Relaxed structures from a DFT study of Cu on Mo's site in free-standing monolayer 2H-MoSe2

They can include metastable forms and reference structures, such as a clean host or a free molecule. Learned potentials proposed many of the starting structures, and made any amorphous part.

A slab (CuMo35Se72, charge +1, net moment 2 μB), relaxed in r2SCAN+rVV10:
108
Lattice="19.822 0 0 -9.911 17.1663 0 0 0 19" pbc="T T F"
Se 6.625 1.913 7.845
Se 9.916 1.91 7.84
Se 13.208 1.907 7.842
Se 16.515 1.905 7.849
Se -1.645 4.801 7.822
Se 1.664 4.814 7.821
Se 4.97 4.781 7.844
Se 8.268 4.772 7.843
Se 11.566 4.77 7.843
Se 14.865 4.771 7.844
Se -3.307 7.632 7.844
Se 0 7.64 7.847
Se 3.308 7.637 7.842
Se 6.613 7.63 7.84
Se 9.916 7.628 7.843
Se 13.215 7.628 7.841
Se -4.955 10.486 7.845
Se -1.654 10.49 7.841
Se 1.645 10.489 7.84
Se 4.946 10.479 7.839
Se 8.256 10.48 7.842
Se 11.566 10.484 7.845
Se -6.576 13.34 7.82
Se -3.297 13.347 7.848
Se -0.005 13.347 7.84
Se 3.285 13.34 7.843
Se 6.56 13.317 7.809
Se 9.908 13.343 7.849
Se -4.917 16.2 7.82
Se -1.644 16.213 7.842
Se 1.638 16.209 7.839
Se 4.904 16.187 7.81
Se 0.016 1.933 7.914
Se 3.331 1.923 7.856
Se -8.243 16.209 7.919
Se 8.225 16.192 7.946
Mo 3.421 -0.001 9.509
Mo 6.62 -0.002 9.503
Mo 9.911 0.004 9.501
Cu 0.427 0.255 9.522
Mo -1.693 2.944 9.506
Mo 4.982 2.877 9.504
Mo 8.272 2.864 9.502
Mo 11.563 2.861 9.501
Mo 14.858 2.862 9.5
Mo 1.707 2.964 9.507
Mo -3.299 5.724 9.503
Mo 0.007 5.73 9.504
Mo 3.312 5.736 9.503
Mo 6.618 5.73 9.502
Mo 9.917 5.724 9.502
Mo 13.217 5.725 9.502
Mo -1.656 8.587 9.502
Mo 1.655 8.588 9.502
Mo 4.96 8.581 9.501
Mo 8.26 8.58 9.501
Mo 11.568 8.58 9.502
Mo 14.862 8.58 9.503
Mo -6.603 11.447 9.503
Mo -3.303 11.438 9.503
Mo -0.004 11.443 9.501
Mo 3.296 11.434 9.5
Mo 6.593 11.432 9.499
Mo 9.908 11.431 9.501
Mo -8.207 14.219 9.506
Mo 8.183 14.201 9.496
Mo -4.951 14.308 9.504
Mo -1.647 14.306 9.502
Mo 1.639 14.303 9.5
Mo 4.942 14.295 9.497
Mo 6.488 17.147 9.493
Mo 3.287 17.158 9.499
Se 8.25 16.204 11.017
Se 0.016 1.951 11.116
Se -8.225 16.206 11.109
Se 3.334 1.927 11.158
Se 6.627 1.913 11.161
Se 9.917 1.91 11.162
Se 13.208 1.905 11.158
Se 16.513 1.899 11.151
Se -1.646 4.803 11.187
Se 1.665 4.818 11.189
Se 4.972 4.783 11.162
Se 8.269 4.772 11.16
Se 11.566 4.769 11.16
Se 14.865 4.769 11.159
Se -3.307 7.632 11.161
Se 0 7.642 11.159
Se 3.309 7.639 11.162
Se 6.613 7.631 11.162
Se 9.915 7.628 11.16
Se 13.215 7.627 11.164
Se -4.955 10.485 11.161
Se -1.653 10.49 11.163
Se 1.647 10.491 11.162
Se 4.947 10.482 11.16
Se 8.254 10.481 11.159
Se 11.564 10.484 11.16
Se -6.575 13.338 11.19
Se -3.294 13.346 11.158
Se -0.003 13.348 11.162
Se 3.287 13.342 11.155
Se 6.561 13.321 11.184
Se 9.902 13.344 11.153
Se -4.91 16.199 11.191
Se -1.642 16.213 11.161
Se 1.641 16.209 11.161
Se 4.91 16.187 11.182

A slab (CuMo35Se72, charge +2, net moment 3 μB), relaxed in HSE06:
108
Lattice="19.6876 0 0 -9.8438 17.05 0 0 0 19" pbc="T T F"
Se 9.839 1.899 7.842
Se 13.107 1.9 7.842
Se 16.382 1.911 7.841
Se 8.203 4.736 7.85
Se 11.479 4.739 7.845
Se -1.643 4.779 7.826
Se 1.644 4.783 7.829
Se 14.755 4.751 7.846
Se -3.287 7.585 7.847
Se 6.564 7.571 7.842
Se 9.844 7.572 7.845
Se 13.122 7.576 7.844
Se -4.918 10.411 7.847
Se -1.64 10.42 7.847
Se 1.639 10.42 7.843
Se 4.918 10.409 7.841
Se 8.199 10.401 7.842
Se 11.492 10.403 7.845
Se -6.526 13.238 7.826
Se 6.532 13.234 7.806
Se 9.846 13.231 7.841
Se 0 13.259 7.843
Se 3.273 13.256 7.845
Se -4.88 16.082 7.829
Se 1.63 16.104 7.841
Se 4.884 16.09 7.806
Se -0.005 1.928 7.938
Se 3.275 1.891 7.884
Se 6.564 1.9 7.852
Se 4.928 4.735 7.852
Se -0.001 7.59 7.853
Se 3.286 7.581 7.851
Se -3.271 13.254 7.853
Se -8.176 16.082 7.937
Se -1.636 16.105 7.851
Se 8.176 16.087 7.904
Mo 6.564 0.001 9.506
Mo 9.845 0.009 9.498
Mo 16.305 0.007 9.477
Mo 4.933 2.848 9.512
Mo 8.205 2.839 9.502
Mo 11.474 2.844 9.497
Mo 14.745 2.854 9.495
Mo 17.981 2.932 9.506
Mo 1.656 2.958 9.523
Mo -3.284 5.694 9.502
Mo 0.004 5.692 9.507
Mo 3.283 5.684 9.506
Mo 6.561 5.686 9.502
Mo 9.843 5.683 9.499
Mo 13.119 5.688 9.499
Mo -1.646 8.529 9.501
Mo 1.644 8.532 9.501
Mo 4.93 8.521 9.498
Mo 8.2 8.514 9.497
Mo 11.485 8.518 9.499
Mo 14.761 8.522 9.501
Mo 9.845 11.342 9.495
Mo -6.555 11.359 9.502
Mo -3.28 11.359 9.501
Mo 0.002 11.368 9.499
Mo 3.281 11.36 9.494
Mo 6.555 11.361 9.491
Mo 8.159 14.116 9.477
Mo 11.53 14.106 9.506
Mo -4.912 14.208 9.507
Mo -1.633 14.207 9.501
Mo 1.635 14.211 9.494
Mo 4.928 14.212 9.486
Mo -6.454 17.004 9.523
Mo 3.273 17.046 9.491
Cu 0.404 0.233 9.556
Se 8.242 16.125 10.997
Se 13.11 1.895 11.146
Se 16.376 1.895 11.143
Se -0.004 1.977 11.126
Se 4.921 10.416 11.148
Se 8.197 10.405 11.146
Se 9.829 13.235 11.143
Se 3.281 13.261 11.138
Se -8.133 16.058 11.126
Se 1.637 16.104 11.148
Se 3.285 1.897 11.158
Se 6.573 1.899 11.161
Se 9.844 1.897 11.156
Se 4.932 4.743 11.161
Se 8.206 4.738 11.153
Se 11.48 4.737 11.152
Se 14.753 4.745 11.152
Se -1.648 4.781 11.185
Se 1.648 4.802 11.194
Se -3.288 7.586 11.155
Se -0.001 7.596 11.153
Se 3.289 7.588 11.152
Se 6.565 7.577 11.156
Se 9.842 7.573 11.152
Se 13.12 7.575 11.156
Se -4.918 10.409 11.155
Se -1.637 10.421 11.154
Se 1.643 10.425 11.153
Se 11.486 10.404 11.152
Se -6.527 13.232 11.185
Se 6.54 13.247 11.162
Se -3.266 13.251 11.153
Se 0.006 13.26 11.153
Se -4.861 16.075 11.193
Se -1.628 16.104 11.152
Se 4.899 16.09 11.162

A slab (CuMo35Se72, charge +2, net moment 1 μB), relaxed in HSE06:
108
Lattice="19.6876 0 0 -9.8438 17.05 0 0 0 19" pbc="T T F"
Se 9.846 1.9 7.849
Se 13.109 1.896 7.841
Se -1.627 4.763 7.838
Se 1.656 4.779 7.837
Se 6.568 7.576 7.849
Se 13.123 7.577 7.848
Se 1.628 10.412 7.848
Se 4.907 10.401 7.844
Se 8.197 10.404 7.841
Se 3.251 13.244 7.842
Se 6.5 13.209 7.795
Se -6.533 13.259 7.838
Se -0.012 13.253 7.848
Se -4.877 16.094 7.836
Se 1.618 16.098 7.844
Se 4.845 16.074 7.795
Se 0.024 1.91 7.94
Se 3.311 1.912 7.891
Se 6.582 1.903 7.861
Se 16.407 1.91 7.851
Se 4.939 4.748 7.861
Se 8.213 4.741 7.854
Se 11.486 4.741 7.852
Se 14.761 4.737 7.855
Se -3.288 7.574 7.859
Se -0.002 7.582 7.863
Se 3.285 7.582 7.854
Se 9.849 7.577 7.852
Se -4.928 10.415 7.858
Se -1.649 10.414 7.852
Se 11.483 10.415 7.856
Se -3.279 13.257 7.863
Se 9.857 13.254 7.851
Se 8.101 16.044 7.881
Se -8.179 16.116 7.94
Se -1.635 16.103 7.854
Mo 6.579 0 9.514
Mo 9.842 0.005 9.503
Mo 8.219 2.847 9.509
Mo 11.485 2.842 9.502
Mo 14.747 2.833 9.499
Mo -1.68 2.919 9.517
Mo 4.956 2.861 9.521
Mo 1.698 2.96 9.534
Mo -3.272 5.674 9.51
Mo 0.009 5.681 9.516
Mo 3.29 5.697 9.514
Mo 6.575 5.694 9.509
Mo 9.85 5.687 9.506
Mo 13.126 5.688 9.506
Mo -1.649 8.525 9.509
Mo 1.643 8.527 9.508
Mo 4.926 8.521 9.503
Mo 8.204 8.525 9.502
Mo 11.49 8.523 9.506
Mo 14.755 8.519 9.508
Mo -6.565 11.378 9.51
Mo -3.285 11.359 9.509
Mo -0.009 11.361 9.505
Mo 3.269 11.355 9.498
Mo 6.549 11.351 9.492
Mo 9.826 11.354 9.499
Mo -8.156 14.135 9.517
Mo 8.109 14.113 9.469
Mo -4.919 14.217 9.516
Mo -1.637 14.209 9.508
Mo 1.625 14.203 9.498
Mo 4.9 14.196 9.484
Mo -6.432 17.04 9.534
Mo 3.262 17.045 9.492
Mo 6.432 17.015 9.469
Cu 0.471 0.273 9.579
Se 8.219 16.112 10.942
Se 16.4 1.884 11.141
Se 3.264 13.251 11.144
Se 9.831 13.26 11.141
Se 3.323 1.918 11.171
Se 6.593 1.903 11.167
Se 9.853 1.897 11.161
Se 13.113 1.888 11.154
Se 0.028 1.97 11.152
Se 8.216 4.743 11.161
Se 11.487 4.737 11.157
Se 14.759 4.728 11.155
Se -1.635 4.767 11.192
Se 1.661 4.801 11.205
Se 4.945 4.758 11.168
Se -3.289 7.575 11.159
Se -0.002 7.59 11.159
Se 3.289 7.592 11.163
Se 6.57 7.584 11.16
Se 9.846 7.579 11.157
Se 13.121 7.575 11.165
Se -4.928 10.413 11.159
Se -1.645 10.417 11.163
Se 1.634 10.42 11.158
Se 4.913 10.412 11.152
Se 8.191 10.411 11.154
Se 11.474 10.417 11.154
Se 6.513 13.231 11.166
Se -6.533 13.251 11.192
Se -3.272 13.253 11.159
Se -0.003 13.255 11.158
Se -8.124 16.089 11.152
Se -4.855 16.088 11.205
Se -1.624 16.102 11.163
Se 1.63 16.098 11.152
Se 4.871 16.075 11.167

A slab (CuMo35Se72, charge +1, net moment 2 μB), relaxed in HSE06:
108
Lattice="19.6876 0 0 -9.8438 17.05 0 0 0 19" pbc="T T F"
Se 8.019 15.981 7.724
Se 3.239 13.236 7.847
Se 6.499 13.192 7.811
Se 9.854 13.252 7.849
Se 4.83 16.069 7.811
Se 3.307 1.916 7.947
Se 6.577 1.904 7.899
Se 9.851 1.897 7.874
Se 13.131 1.891 7.853
Se 16.466 1.892 7.869
Se 4.941 4.745 7.899
Se 8.217 4.737 7.88
Se 11.499 4.735 7.87
Se 14.784 4.725 7.871
Se -1.608 4.759 7.882
Se 1.664 4.776 7.89
Se -3.279 7.576 7.88
Se 0.002 7.585 7.89
Se 3.285 7.582 7.881
Se 6.571 7.573 7.872
Se 9.857 7.572 7.867
Se 13.134 7.571 7.867
Se -4.927 10.423 7.879
Se -1.653 10.42 7.877
Se 1.622 10.412 7.87
Se 4.9 10.396 7.855
Se 8.202 10.401 7.852
Se 11.496 10.414 7.868
Se -6.555 13.28 7.877
Se -3.295 13.268 7.892
Se -0.024 13.256 7.871
Se -4.922 16.111 7.89
Se -1.65 16.107 7.884
Se 1.611 16.096 7.861
Se 0.056 1.894 8.02
Se -8.291 16.172 8.034
Mo 8.136 14.136 9.446
Mo 6.511 16.957 9.427
Mo 6.57 0.003 9.549
Mo 9.842 0.002 9.526
Mo 8.227 2.847 9.536
Mo 11.503 2.837 9.518
Mo 14.78 2.814 9.506
Mo -3.265 5.676 9.531
Mo 6.584 5.694 9.536
Mo 9.861 5.683 9.523
Mo 13.142 5.678 9.52
Mo -1.646 8.531 9.533
Mo 1.644 8.532 9.534
Mo 4.927 8.525 9.524
Mo 8.213 8.522 9.515
Mo 11.495 8.52 9.519
Mo 14.762 8.521 9.526
Mo 6.542 11.337 9.498
Mo -6.567 11.377 9.53
Mo -3.289 11.365 9.533
Mo -0.013 11.365 9.526
Mo 3.267 11.357 9.512
Mo 9.837 11.355 9.504
Mo -1.646 14.211 9.534
Mo 1.623 14.199 9.513
Mo 4.885 14.183 9.48
Mo 11.492 14.159 9.545
Mo 3.259 17.044 9.503
Mo 3.374 0.011 9.6
Mo -1.628 2.914 9.566
Mo 4.961 2.865 9.566
Mo 1.714 2.963 9.601
Mo 0.016 5.699 9.555
Mo 3.3 5.71 9.55
Mo -4.931 14.222 9.55
Cu 0.37 0.291 9.723
Se 8.203 16.075 11.014
Se 16.438 1.832 11.131
Se 6.527 13.236 11.139
Se 9.799 13.255 11.144
Se 4.903 16.074 11.135
Se 3.338 1.933 11.235
Se 6.605 1.903 11.201
Se 9.87 1.895 11.179
Se 13.141 1.88 11.165
Se 8.23 4.745 11.184
Se 11.503 4.731 11.171
Se 14.775 4.707 11.166
Se -1.636 4.782 11.219
Se 1.673 4.829 11.247
Se 4.956 4.769 11.203
Se -3.288 7.578 11.179
Se -0.001 7.606 11.191
Se 3.296 7.608 11.191
Se 6.579 7.592 11.178
Se 9.855 7.579 11.171
Se 13.128 7.569 11.176
Se -4.931 10.416 11.179
Se -1.648 10.423 11.184
Se 1.635 10.428 11.178
Se 4.914 10.42 11.168
Se 8.197 10.416 11.159
Se 11.475 10.416 11.167
Se -6.562 13.259 11.21
Se -3.281 13.257 11.186
Se -0.004 13.259 11.178
Se 3.268 13.252 11.157
Se -8.149 16.107 11.226
Se -4.868 16.091 11.24
Se -1.626 16.103 11.189
Se 1.638 16.094 11.167
Se 0.049 2.059 11.276

A slab (CuMo35Se72, charge +1), relaxed in HSE06:
108
Lattice="19.6876 0 0 -9.8438 17.05 0 0 0 19" pbc="T T F"
Se 8.025 16 7.64
Se 9.826 1.899 7.848
Se 13.108 1.904 7.812
Se 16.424 1.929 7.79
Se 11.478 4.741 7.837
Se 14.766 4.752 7.835
Se 6.557 7.559 7.847
Se 9.845 7.569 7.836
Se 13.126 7.578 7.84
Se 1.63 10.41 7.842
Se 4.907 10.397 7.822
Se 8.202 10.399 7.811
Se 11.5 10.411 7.834
Se 3.25 13.244 7.804
Se 6.516 13.2 7.76
Se -0.014 13.258 7.842
Se 9.881 13.257 7.787
Se 1.614 16.102 7.823
Se 4.846 16.093 7.761
Se 6.533 1.899 7.899
Se 1.641 4.727 7.914
Se 4.911 4.708 7.899
Se 8.191 4.729 7.861
Se -1.63 4.78 7.871
Se -3.281 7.585 7.852
Se 0.002 7.579 7.871
Se 3.279 7.566 7.865
Se -4.916 10.416 7.852
Se -1.644 10.418 7.852
Se -6.52 13.248 7.869
Se -3.28 13.263 7.871
Se -4.931 16.108 7.913
Se -1.653 16.107 7.865
Se 3.226 1.864 8.023
Se -0.013 1.82 8.106
Se -8.28 16.129 8.107
Mo 4.908 14.2 9.423
Mo 8.174 14.191 9.354
Mo 6.535 17.03 9.354
Mo 6.577 -0.001 9.543
Mo 9.847 0.003 9.497
Mo 13.11 0.004 9.457
Mo 8.203 2.841 9.52
Mo 11.483 2.843 9.483
Mo 14.762 2.836 9.459
Mo 18.002 2.911 9.527
Mo 0.005 5.707 9.549
Mo 3.288 5.697 9.543
Mo 6.562 5.684 9.52
Mo 9.843 5.683 9.495
Mo 13.122 5.683 9.489
Mo 16.397 5.695 9.506
Mo -1.645 8.532 9.51
Mo 1.643 8.534 9.512
Mo 4.926 8.527 9.496
Mo 8.204 8.522 9.482
Mo 11.483 8.521 9.489
Mo 14.761 8.522 9.501
Mo -3.278 11.36 9.51
Mo 0 11.367 9.498
Mo 3.279 11.366 9.476
Mo 6.558 11.351 9.455
Mo 9.837 11.365 9.457
Mo 13.13 11.353 9.506
Mo 11.519 14.134 9.523
Mo -4.901 14.202 9.548
Mo -1.632 14.207 9.512
Mo 1.639 14.207 9.476
Mo 4.923 2.843 9.588
Mo 1.624 2.94 9.67
Mo -6.487 16.987 9.669
Cu 0.429 0.252 9.892
Se 8.305 16.159 10.914
Se 16.396 1.846 11.093
Se 13.13 1.889 11.12
Se 11.485 4.733 11.141
Se 14.752 4.716 11.136
Se 9.842 7.58 11.14
Se 13.115 7.572 11.145
Se 1.651 10.438 11.148
Se 4.929 10.436 11.13
Se 8.201 10.426 11.118
Se 11.46 10.417 11.135
Se 0.02 13.262 11.148
Se 3.297 13.27 11.112
Se 6.57 13.28 11.065
Se 9.797 13.274 11.091
Se 1.658 16.101 11.13
Se 4.944 16.099 11.065
Se 6.595 1.895 11.201
Se 9.863 1.895 11.152
Se 8.216 4.744 11.163
Se -1.667 4.779 11.193
Se 4.939 4.764 11.201
Se -3.293 7.586 11.158
Se -0.004 7.617 11.176
Se 3.296 7.615 11.169
Se 6.572 7.594 11.151
Se -4.922 10.406 11.157
Se -1.634 10.424 11.16
Se -6.542 13.219 11.191
Se -3.251 13.239 11.175
Se -4.81 16.057 11.249
Se -1.603 16.097 11.169
Se 3.302 1.907 11.28
Se 1.658 4.858 11.25
Se -0.011 2.15 11.36
Se -7.994 15.968 11.355

A slab (CuMo35Se72, charge +1, net moment 4 μB), relaxed in HSE06:
108
Lattice="19.6876 0 0 -9.8438 17.05 0 0 0 19" pbc="T T F"
Se 9.848 1.898 7.847
Se -1.635 4.77 7.826
Se 1.652 4.784 7.825
Se 3.286 7.586 7.849
Se 6.568 7.58 7.848
Se 13.125 7.578 7.848
Se -1.642 10.419 7.848
Se 1.635 10.418 7.847
Se 4.912 10.408 7.847
Se -6.53 13.249 7.826
Se 6.512 13.227 7.818
Se -0.004 13.256 7.847
Se -4.875 16.089 7.825
Se -1.631 16.102 7.849
Se 1.626 16.099 7.847
Se 4.868 16.075 7.818
Se 0.015 1.922 7.914
Se 3.311 1.911 7.863
Se 6.582 1.901 7.851
Se 13.116 1.894 7.851
Se 16.398 1.891 7.861
Se 4.937 4.75 7.851
Se 8.212 4.741 7.851
Se 11.487 4.739 7.851
Se 14.763 4.741 7.851
Se -3.285 7.582 7.851
Se 0 7.589 7.853
Se 9.848 7.579 7.851
Se -4.92 10.415 7.851
Se 8.198 10.412 7.851
Se 11.488 10.415 7.851
Se 3.262 13.25 7.852
Se -3.272 13.255 7.853
Se 9.837 13.255 7.861
Se -8.171 16.1 7.912
Se 8.16 16.077 7.955
Mo 6.578 -0.002 9.502
Mo 9.844 0.004 9.501
Cu 0.409 0.234 9.513
Mo 8.216 2.845 9.502
Mo 11.483 2.843 9.501
Mo 14.753 2.848 9.501
Mo -1.678 2.928 9.504
Mo 1.696 2.948 9.505
Mo 4.951 2.858 9.503
Mo -3.276 5.687 9.502
Mo 0.006 5.69 9.503
Mo 3.288 5.697 9.503
Mo 6.572 5.692 9.502
Mo 9.85 5.687 9.502
Mo 13.127 5.688 9.502
Mo -1.645 8.529 9.502
Mo 1.643 8.53 9.502
Mo 4.926 8.523 9.502
Mo 8.203 8.523 9.502
Mo 11.49 8.524 9.502
Mo 14.762 8.523 9.502
Mo -6.556 11.369 9.503
Mo -3.28 11.361 9.502
Mo -0.003 11.364 9.502
Mo 3.273 11.356 9.501
Mo 6.545 11.357 9.501
Mo 9.843 11.353 9.502
Mo -8.147 14.133 9.504
Mo 8.119 14.106 9.499
Mo -4.913 14.21 9.503
Mo -1.635 14.208 9.502
Mo 1.627 14.206 9.501
Mo 4.906 14.199 9.501
Mo -6.443 17.044 9.506
Mo 3.264 17.039 9.501
Mo 6.432 17.029 9.499
Se 8.169 16.082 11.035
Se 0.014 1.934 11.105
Se 3.313 1.913 11.147
Se 16.396 1.889 11.142
Se 3.263 13.25 11.15
Se 9.834 13.255 11.142
Se -8.161 16.097 11.105
Se 6.584 1.9 11.155
Se 9.849 1.898 11.156
Se 13.117 1.893 11.151
Se 8.213 4.741 11.153
Se 11.487 4.739 11.153
Se 14.763 4.741 11.153
Se -1.636 4.771 11.18
Se 1.652 4.786 11.182
Se 4.938 4.751 11.155
Se -3.285 7.582 11.153
Se 0 7.589 11.151
Se 3.286 7.587 11.155
Se 6.568 7.58 11.156
Se 9.847 7.579 11.153
Se 13.125 7.578 11.156
Se -4.92 10.414 11.153
Se -1.641 10.419 11.156
Se 1.635 10.418 11.156
Se 4.912 10.409 11.155
Se 8.198 10.412 11.152
Se 11.487 10.415 11.153
Se -6.529 13.248 11.181
Se 6.513 13.229 11.182
Se -3.271 13.255 11.151
Se -0.004 13.256 11.156
Se -4.871 16.088 11.182
Se -1.629 16.102 11.155
Se 1.627 16.099 11.155
Se 4.87 16.075 11.182

A slab (CuMo35Se72, charge +1, net moment 4 μB), relaxed in HSE06:
108
Lattice="19.6876 0 0 -9.8438 17.05 0 0 0 19" pbc="T T F"
Se 6.554 1.895 7.848
Se 9.838 1.898 7.847
Se 13.114 1.901 7.849
Se 4.917 4.73 7.848
Se 8.198 4.734 7.849
Se 11.478 4.738 7.848
Se -1.654 4.798 7.828
Se 1.64 4.784 7.834
Se 14.755 4.752 7.847
Se -3.283 7.596 7.845
Se 0.004 7.602 7.847
Se 3.288 7.589 7.848
Se 6.562 7.573 7.846
Se 9.841 7.572 7.848
Se 13.123 7.578 7.847
Se -4.908 10.411 7.845
Se -1.63 10.427 7.846
Se 1.651 10.43 7.846
Se 4.929 10.422 7.848
Se 8.203 10.409 7.849
Se 11.492 10.404 7.848
Se -6.517 13.221 7.83
Se -3.259 13.254 7.848
Se 0.013 13.266 7.846
Se 6.561 13.261 7.832
Se -4.881 16.08 7.836
Se -1.629 16.105 7.85
Se 1.646 16.109 7.848
Se 4.92 16.104 7.832
Se 3.25 1.877 7.867
Se 16.39 1.915 7.851
Se -0.032 1.987 7.862
Se 9.853 13.238 7.852
Se 3.292 13.268 7.853
Se -8.141 16.032 7.866
Se 8.25 16.131 7.915
Mo 6.57 -0.001 9.501
Mo 9.849 0.007 9.5
Mo 13.13 0.003 9.5
Mo 16.353 0.02 9.5
Cu 0.236 0.139 9.499
Mo 4.911 2.836 9.5
Mo 8.196 2.839 9.5
Mo 11.475 2.845 9.5
Mo -1.697 2.941 9.499
Mo 1.614 2.921 9.5
Mo 14.749 2.859 9.5
Mo -3.29 5.711 9.499
Mo -0.001 5.71 9.499
Mo 3.283 5.692 9.499
Mo 6.555 5.68 9.499
Mo 9.838 5.681 9.5
Mo 13.118 5.689 9.5
Mo -4.921 8.526 9.5
Mo -1.639 8.538 9.499
Mo 1.648 8.539 9.499
Mo 4.93 8.528 9.499
Mo 8.2 8.517 9.5
Mo 11.485 8.518 9.5
Mo -6.544 11.347 9.5
Mo 9.849 11.345 9.5
Mo -3.27 11.363 9.5
Mo 0.011 11.374 9.5
Mo 3.291 11.371 9.499
Mo 6.567 11.371 9.5
Mo -8.146 14.112 9.501
Mo -4.9 14.195 9.501
Mo -1.626 14.209 9.5
Mo 1.648 14.216 9.5
Mo 4.94 14.22 9.5
Mo 8.192 14.154 9.501
Mo -6.508 16.989 9.5
Se 3.249 1.877 11.133
Se 16.39 1.916 11.148
Se -0.031 1.985 11.134
Se 3.288 7.589 11.15
Se 9.853 13.238 11.15
Se 3.292 13.268 11.147
Se -8.14 16.031 11.138
Se 8.249 16.13 11.087
Se 6.554 1.895 11.152
Se 9.838 1.898 11.153
Se 13.114 1.901 11.151
Se 4.917 4.73 11.151
Se 8.198 4.734 11.15
Se 11.478 4.739 11.151
Se -1.653 4.797 11.17
Se 1.64 4.784 11.164
Se 14.755 4.752 11.152
Se -3.283 7.596 11.154
Se 0.004 7.602 11.151
Se 6.562 7.573 11.153
Se 9.841 7.572 11.151
Se 13.123 7.578 11.153
Se -4.908 10.41 11.155
Se -1.629 10.427 11.153
Se 1.651 10.43 11.153
Se 4.929 10.422 11.151
Se 8.202 10.408 11.151
Se 11.492 10.404 11.152
Se -6.517 13.221 11.172
Se -3.259 13.254 11.152
Se 0.013 13.266 11.153
Se 6.561 13.26 11.168
Se -4.882 16.08 11.165
Se -1.628 16.105 11.151
Se 1.646 16.109 11.152
Se 4.92 16.103 11.168

A slab (CuMo35Se72, charge +1, net moment 2 μB), relaxed in HSE06:
108
Lattice="19.6876 0 0 -9.8438 17.05 0 0 0 19" pbc="T T F"
Se 6.584 1.901 7.849
Se 9.85 1.898 7.846
Se 8.214 4.742 7.85
Se 11.488 4.739 7.85
Se -1.634 4.771 7.825
Se 1.653 4.788 7.821
Se 4.939 4.752 7.849
Se 3.286 7.588 7.848
Se 6.569 7.58 7.846
Se 9.849 7.579 7.85
Se 13.126 7.578 7.847
Se -1.642 10.419 7.848
Se 1.633 10.418 7.846
Se 4.91 10.408 7.846
Se -6.529 13.249 7.825
Se 6.508 13.225 7.817
Se -0.005 13.256 7.847
Se -4.871 16.086 7.821
Se -1.629 16.102 7.848
Se 1.625 16.099 7.847
Se 4.864 16.073 7.817
Se 0.019 1.926 7.909
Se 3.314 1.912 7.862
Se 13.117 1.893 7.851
Se 16.399 1.888 7.861
Se 14.764 4.74 7.851
Se -3.284 7.582 7.85
Se -0.001 7.589 7.853
Se -4.92 10.414 7.85
Se 8.198 10.412 7.851
Se 11.488 10.415 7.851
Se 3.26 13.248 7.851
Se -3.272 13.255 7.853
Se 9.834 13.257 7.86
Se -8.166 16.102 7.909
Se 8.157 16.075 7.963
Mo 6.579 -0.002 9.501
Mo 9.844 0.005 9.501
Cu 0.414 0.239 9.507
Mo 8.217 2.845 9.501
Mo 11.484 2.843 9.501
Mo 14.755 2.846 9.501
Mo -1.679 2.929 9.502
Mo 4.953 2.86 9.501
Mo 1.7 2.958 9.502
Mo -3.275 5.688 9.502
Mo 0.007 5.69 9.502
Mo 3.289 5.699 9.501
Mo 6.573 5.693 9.501
Mo 9.851 5.687 9.501
Mo 13.128 5.688 9.501
Mo -1.645 8.529 9.502
Mo 1.643 8.53 9.501
Mo 4.926 8.523 9.501
Mo 8.204 8.523 9.501
Mo 11.49 8.524 9.501
Mo 14.763 8.523 9.502
Mo -6.555 11.369 9.502
Mo -3.28 11.36 9.502
Mo -0.004 11.364 9.501
Mo 3.271 11.355 9.501
Mo 6.542 11.355 9.5
Mo 9.842 11.354 9.501
Mo -8.146 14.13 9.502
Mo 8.115 14.103 9.498
Mo -4.913 14.211 9.502
Mo -1.635 14.208 9.502
Mo 1.626 14.205 9.501
Mo 4.903 14.197 9.5
Mo -6.433 17.043 9.503
Mo 3.262 17.038 9.501
Mo 6.428 17.026 9.499
Se 8.165 16.078 11.027
Se 0.019 1.932 11.1
Se 3.315 1.913 11.143
Se 16.398 1.886 11.141
Se 3.261 13.249 11.15
Se 9.832 13.257 11.141
Se -8.161 16.101 11.099
Se 6.585 1.901 11.153
Se 9.85 1.898 11.156
Se 13.117 1.893 11.151
Se 8.214 4.742 11.152
Se 11.488 4.739 11.152
Se 14.764 4.74 11.152
Se -1.634 4.771 11.179
Se 1.653 4.789 11.183
Se 4.939 4.752 11.153
Se -3.284 7.582 11.153
Se 0 7.59 11.15
Se 3.287 7.588 11.154
Se 6.569 7.581 11.155
Se 9.848 7.579 11.152
Se 13.125 7.578 11.156
Se -4.92 10.414 11.153
Se -1.642 10.418 11.156
Se 1.634 10.418 11.156
Se 4.911 10.408 11.155
Se 8.198 10.412 11.151
Se 11.487 10.415 11.152
Se -6.529 13.248 11.18
Se 6.509 13.226 11.182
Se -3.271 13.255 11.151
Se -0.005 13.256 11.156
Se -4.869 16.087 11.183
Se -1.629 16.102 11.154
Se 1.626 16.098 11.155
Se 4.867 16.073 11.182
